Relaxed crystal structures

BiMnSe2Br (Pnma), relaxed in r2SCAN+rVV10:
{"group": "Pnma", "cell": {"a": 9.871, "b": 4.023, "c": 12.848}, "sites": [["Bi", "4c", 0.1968, 0.25, 0.0317], ["Mn", "4c", 0.4939, 0.25, 0.7599], ["Se", "4c", 0.2485, 0.25, 0.6791], ["Se", "4c", 0.4452, 0.25, 0.3813], ["Br", "4c", 0.0672, 0.25, 0.3897]]}

BiMnS2Br (C2/m), relaxed in r2SCAN+rVV10:
{"group": "C2/m", "cell": {"a": 12.573, "b": 3.922, "c": 9.399, "beta": 91.52}, "sites": [["Bi", "4i", 0.2153, 0.5, 0.3002], ["Mn", "2a", 0, 0, 0], ["Mn", "2c", 0, 0, 0.5], ["S", "4i", 0.0707, 0, 0.2541], ["S", "4i", 0.1371, 0.5, 0.5544], ["Br", "4i", 0.1364, 0.5, 0.9357]]}

BiThN2I (Cmcm), relaxed in r2SCAN+rVV10:
{"group": "Cmcm", "cell": {"a": 5.784, "b": 13.28, "c": 5.884}, "sites": [["Bi", "4c", 0, 0.0743, 0.25], ["Th", "4c", 0, 0.4158, 0.25], ["I", "4c", 0, 0.7496, 0.25], ["N", "8e", 0.2563, 0, 0]]}

ThMn2BiN (Cmcm), relaxed in r2SCAN+rVV10:
{"group": "Cmcm", "cell": {"a": 4.173, "b": 23.374, "c": 4.188}, "sites": [["Bi", "4c", 0, 0.8823, 0.25], ["Th", "4c", 0, 0.7028, 0.25], ["Mn", "4c", 0, 0.0357, 0.25], ["Mn", "4c", 0, 0.4651, 0.25], ["N", "4c", 0, 0.2501, 0.25]]}

LaMn2BiO (Cmcm), relaxed in r2SCAN+rVV10:
{"group": "Cmcm", "cell": {"a": 4.201, "b": 23.335, "c": 4.215}, "sites": [["Bi", "4c", 0, 0.8829, 0.25], ["La", "4c", 0, 0.7005, 0.25], ["Mn", "4c", 0, 0.0356, 0.25], ["Mn", "4c", 0, 0.4653, 0.25], ["O", "4c", 0, 0.2501, 0.25]]}

UMn2BiN (P21/m), relaxed in r2SCAN+rVV10:
{"group": "P2_1/m", "cell": {"a": 4.04, "b": 3.917, "c": 12.037, "beta": 99.31}, "sites": [["U", "2e", 0.2034, 0.25, 0.4067], ["Mn", "2e", 0.5121, 0.25, 0.0744], ["Mn", "2e", 0.9591, 0.25, 0.9193], ["Bi", "2e", 0.3695, 0.25, 0.7527], ["N", "2e", 0.7433, 0.25, 0.4993]]}

ThMnBiN (P4/nmm), relaxed in r2SCAN+rVV10:
{"group": "P4/nmm", "origin": 2, "cell": {"a": 4.215, "c": 9.829}, "sites": [["Th", "2c", 0.25, 0.25, 0.1109], ["Bi", "2c", 0.25, 0.25, 0.6862], ["Mn", "2b", 0.75, 0.25, 0.5], ["N", "2a", 0.75, 0.25, 0]]}

CaBiUN2 (Cmcm), relaxed in r2SCAN+rVV10:
{"group": "Cmcm", "cell": {"a": 5.57, "b": 13.103, "c": 5.493}, "sites": [["U", "4c", 0, 0.0731, 0.25], ["Ca", "4c", 0, 0.41, 0.25], ["Bi", "4c", 0, 0.7491, 0.25], ["N", "8e", 0.222, 0, 0]]}

BiPdO2I (Cmcm), relaxed in r2SCAN+rVV10:
{"group": "Cmcm", "cell": {"a": 5.63, "b": 12.868, "c": 5.543}, "sites": [["Bi", "4c", 0, 0.102, 0.25], ["Pd", "4c", 0, 0.4766, 0.25], ["I", "4c", 0, 0.7521, 0.25], ["O", "8e", 0.2392, 0, 0]]}

BiTh2ON (Cmme), relaxed in r2SCAN+rVV10:
{"group": "Cmme", "cell": {"a": 5.761, "b": 12.946, "c": 5.77}, "sites": [["Th", "8m", 0, 0.0934, 0.2403], ["Bi", "4g", 0, 0.25, 0.7492], ["N", "4a", 0.25, 0, 0], ["O", "4b", 0.25, 0, 0.5]]}

Th2CBiN (Cmme), relaxed in r2SCAN:
{"group": "Cmme", "cell": {"a": 5.645, "b": 14.365, "c": 5.894}, "sites": [["Th", "8m", 0, 0.0841, 0.2387], ["Bi", "4g", 0, 0.25, 0.7522], ["N", "4a", 0.25, 0, 0], ["C", "4b", 0.25, 0, 0.5]]}

KNi2BiTe (I4mm), relaxed in r2SCAN+rVV10:
{"group": "I4mm", "cell": {"a": 3.806, "c": 16.406}, "sites": [["K", "2a", 0, 0, 0.989], ["Ni", "4b", 0, 0.5, 0.2526], ["Te", "2a", 0, 0, 0.3514], ["Bi", "2a", 0, 0, 0.6419]]}
